Relaxed structures: Fm-3m Al(100) on Fm-3m YSe(100)

17 cells of Al(100) on 8 of YSe(100), with [053] along [001]; the film is strained by −1.0% and −1.0% in the plane and +1.2% along its normal. The learned potential PET-MAD placed the film on the substrate, for up to three pairs of terminations. DFT then relaxed up to 6 Å on each side of the interface, with the rest of the substrate held and the rest of the film rigid, and the same atoms of each slab alone.

The interface (Al102Se40Y40), relaxed in r2SCAN+rVV10:
182
Lattice="8.1197 8.1197 0 -8.1197 8.1197 0 0 0 38.4" pbc="T T F"
Se -2.03 6.088 6.688
Se 2.03 6.088 6.688
Se -6.09 10.147 6.688
Se -2.03 10.147 6.688
Se 2.03 10.147 6.688
Se 6.09 10.147 6.688
Se -2.03 14.207 6.688
Se 2.03 14.207 6.688
Y 0 4.057 7.085
Y -4.06 8.117 7.085
Y 0 8.117 7.085
Y 4.059 8.117 7.085
Y -4.06 12.177 7.085
Y 0 12.177 7.085
Y 4.059 12.177 7.085
Y 0 16.236 7.085
Y -2.03 6.083 9.662
Y 2.03 6.083 9.662
Y -6.09 10.143 9.662
Y -2.03 10.143 9.662
Y 2.03 10.143 9.662
Y 6.09 10.143 9.662
Y -2.03 14.203 9.662
Y 2.03 14.203 9.662
Se -0.001 4.055 9.808
Se -4.061 8.115 9.808
Se -0.001 8.115 9.808
Se 4.059 8.115 9.808
Se -4.061 12.175 9.808
Se -0.001 12.175 9.808
Se 4.059 12.175 9.808
Se -0.001 16.235 9.808
Y 0 0 12.6
Se -2.03 2.03 12.6
Se 2.03 2.03 12.6
Y -4.06 4.06 12.6
Y 0 4.06 12.6
Y 4.06 4.06 12.6
Se -6.09 6.09 12.6
Se -2.03 6.09 12.6
Se 2.03 6.09 12.6
Se 6.09 6.09 12.6
Y -4.06 8.12 12.6
Y 0 8.12 12.6
Y 4.06 8.12 12.6
Se -2.03 10.15 12.6
Se 2.03 10.15 12.6
Y 0 12.18 12.6
Y 2.028 10.153 15.439
Y 2.032 2.034 15.466
Y -6.068 6.088 15.461
Y -2.031 6.092 15.458
Y 2.007 6.097 15.459
Y 6.091 6.095 15.458
Y 6.086 10.13 15.46
Y -2.025 10.175 15.459
Se -0.013 4.05 15.557
Se 4.049 4.079 15.557
Se -8.104 8.111 15.559
Se -4.046 8.136 15.559
Se -0.014 8.135 15.577
Se 4.045 8.111 15.577
Se 0.013 12.196 15.576
Se 4.071 12.167 15.575
Se 2.039 2.047 18.269
Se -5.942 6.101 18.265
Se -2.046 6.083 18.276
Se 1.892 6.086 18.261
Se 6.095 6.109 18.276
Se 6.105 10.014 18.263
Se 2.015 10.151 18.266
Se -2.033 10.299 18.262
Y -3.967 3.987 18.846
Y 4.002 8.036 18.832
Y -0.106 8.153 18.819
Y 0.048 12.292 18.824
Y -0.079 3.936 19.049
Y 3.932 4.163 19.045
Y -7.968 8.056 19.044
Y -3.974 8.273 19.037
Al 2.085 10.245 21.375
Al 0.085 1.752 21.542
Al -2.239 3.3 21.481
Al 1.74 4.048 21.543
Al 3.266 6.388 21.478
Al -5.742 8.219 21.546
Al -1.732 9.015 21.473
Al -4.087 10.509 21.547
Al 0.859 14.004 21.474
Al -0.682 5.581 21.579
Al -3.276 6.754 21.609
Al 6.705 7.43 21.602
Al -2.586 12.955 21.588
Al 0.83 7.848 21.655
Al 4.454 8.953 21.657
Al -0.318 11.465 21.678
Al 3.341 12.622 21.68
Al 2.064 2.082 23.537
Al -0.309 3.574 23.586
Al 3.547 4.463 23.591
Al -2.709 4.975 23.627
Al 1.191 5.915 23.587
Al -5.17 6.395 23.609
Al 4.945 6.868 23.627
Al -1.262 7.33 23.625
Al -7.538 7.824 23.594
Al 2.597 8.326 23.636
Al -3.67 8.729 23.6
Al 6.364 9.328 23.596
Al 0.185 9.685 23.64
Al 3.96 10.737 23.635
Al -2.233 11.087 23.601
Al 1.546 12.102 23.64
Al -0.819 13.543 23.626
Al 0.16 1.618 25.62
Al -2.228 3.052 25.629
Al 1.596 3.997 25.619
Al -0.786 5.442 25.629
Al 3.028 6.386 25.628
Al -3.193 6.857 25.631
Al 6.835 7.354 25.63
Al 0.642 7.811 25.64
Al -5.58 8.304 25.624
Al 4.467 8.781 25.639
Al -1.753 9.249 25.63
Al 2.069 10.211 25.625
Al -4.145 10.682 25.623
Al -0.33 11.637 25.64
Al 3.498 12.609 25.64
Al -2.7 13.066 25.63
Al 1.106 14.032 25.631
Al 2.069 2.09 27.623
Al -0.319 3.523 27.623
Al 3.502 4.478 27.623
Al -2.708 4.956 27.623
Al 1.113 5.911 27.623
Al -5.096 6.389 27.623
Al 4.935 6.866 27.623
Al -1.275 7.344 27.623
Al -7.484 7.822 27.623
Al 2.546 8.299 27.623
Al -3.663 8.777 27.623
Al 6.367 9.255 27.623
Al 0.158 9.732 27.623
Al 3.979 10.687 27.623
Al -2.23 11.165 27.623
Al 1.591 12.12 27.623
Al -0.797 13.553 27.623
Al 0.158 1.613 29.653
Al -2.23 3.046 29.653
Al 1.591 4.001 29.653
Al -0.797 5.434 29.653
Al 3.024 6.389 29.653
Al -3.186 6.867 29.653
Al 6.845 7.344 29.653
Al 0.636 7.822 29.653
Al -5.574 8.3 29.653
Al 4.457 8.777 29.653
Al -1.753 9.255 29.653
Al 2.068 10.21 29.653
Al -4.141 10.688 29.653
Al -0.32 11.643 29.653
Al 3.501 12.598 29.653
Al -2.708 13.076 29.653
Al 1.113 14.031 29.653
Al 2.07 2.089 31.698
Al -0.318 3.522 31.698
Al 3.503 4.477 31.698
Al -2.706 4.955 31.698
Al 1.115 5.91 31.698
Al -5.094 6.387 31.698
Al 4.936 6.865 31.698
Al -1.273 7.343 31.698
Al -7.483 7.82 31.698
Al 2.548 8.298 31.698
Al -3.662 8.775 31.698
Al 6.369 9.253 31.698
Al 0.16 9.731 31.698
Al 3.981 10.686 31.698
Al -2.229 11.164 31.698
Al 1.592 12.119 31.698
Al -0.796 13.552 31.698

The strained slab of Fm-3m Al(100) alone (Al102), relaxed in r2SCAN+rVV10:
102
Lattice="8.1197 8.1197 0 -8.1197 8.1197 0 0 0 24" pbc="T T F"
Al 0.16 1.612 6.87
Al -2.228 3.045 6.87
Al 1.593 4 6.87
Al -0.795 5.433 6.87
Al 3.026 6.388 6.87
Al -3.183 6.866 6.87
Al 6.847 7.344 6.87
Al 0.638 7.821 6.87
Al -5.571 8.299 6.87
Al 4.459 8.777 6.87
Al -1.75 9.254 6.87
Al 2.071 10.21 6.87
Al -4.138 10.687 6.87
Al -0.317 11.642 6.87
Al 3.504 12.598 6.87
Al -2.705 13.075 6.87
Al 1.116 14.031 6.87
Al 2.071 2.09 8.945
Al -0.317 3.523 8.945
Al 3.504 4.478 8.945
Al -2.706 4.956 8.945
Al 1.116 5.911 8.945
Al -5.094 6.389 8.945
Al 4.936 6.866 8.945
Al -1.273 7.344 8.945
Al -7.482 7.821 8.945
Al 2.548 8.299 8.945
Al -3.661 8.777 8.945
Al 6.369 9.254 8.945
Al 0.16 9.732 8.945
Al 3.981 10.687 8.945
Al -2.228 11.165 8.945
Al 1.593 12.12 8.945
Al -0.795 13.553 8.945
Al 0.16 1.612 11.011
Al -2.228 3.045 11.011
Al 1.593 4 11.011
Al -0.795 5.433 11.011
Al 3.026 6.389 11.011
Al -3.183 6.866 11.011
Al 6.847 7.344 11.011
Al 0.638 7.822 11.011
Al -5.571 8.299 11.011
Al 4.459 8.777 11.011
Al -1.75 9.254 11.011
Al 2.071 10.21 11.011
Al -4.138 10.687 11.011
Al -0.317 11.643 11.011
Al 3.504 12.598 11.011
Al -2.706 13.075 11.011
Al 1.115 14.031 11.011
Al 2.071 2.09 13.015
Al -0.318 3.523 13.015
Al 3.504 4.478 13.015
Al -2.706 4.956 13.015
Al 1.115 5.911 13.015
Al -5.094 6.389 13.015
Al 4.936 6.866 13.015
Al -1.273 7.344 13.015
Al -7.482 7.822 13.015
Al 2.548 8.299 13.015
Al -3.661 8.777 13.015
Al 6.369 9.254 13.015
Al 0.16 9.732 13.015
Al 3.981 10.687 13.015
Al -2.228 11.165 13.015
Al 1.593 12.12 13.015
Al -0.795 13.553 13.015
Al 0.16 1.613 15.046
Al -2.228 3.046 15.046
Al 1.593 4.001 15.046
Al -0.795 5.434 15.046
Al 3.026 6.389 15.046
Al -3.184 6.867 15.046
Al 6.847 7.344 15.046
Al 0.637 7.822 15.046
Al -5.572 8.299 15.046
Al 4.458 8.777 15.046
Al -1.751 9.255 15.046
Al 2.07 10.21 15.046
Al -4.139 10.688 15.046
Al -0.318 11.643 15.046
Al 3.503 12.598 15.046
Al -2.706 13.076 15.046
Al 1.115 14.031 15.046
Al 2.072 2.089 17.09
Al -0.316 3.522 17.09
Al 3.505 4.477 17.09
Al -2.704 4.954 17.09
Al 1.117 5.91 17.09
Al -5.093 6.387 17.09
Al 4.938 6.865 17.09
Al -1.271 7.343 17.09
Al -7.481 7.82 17.09
Al 2.55 8.298 17.09
Al -3.66 8.775 17.09
Al 6.371 9.253 17.09
Al 0.162 9.731 17.09
Al 3.983 10.686 17.09
Al -2.227 11.164 17.09
Al 1.594 12.119 17.09
Al -0.794 13.552 17.09
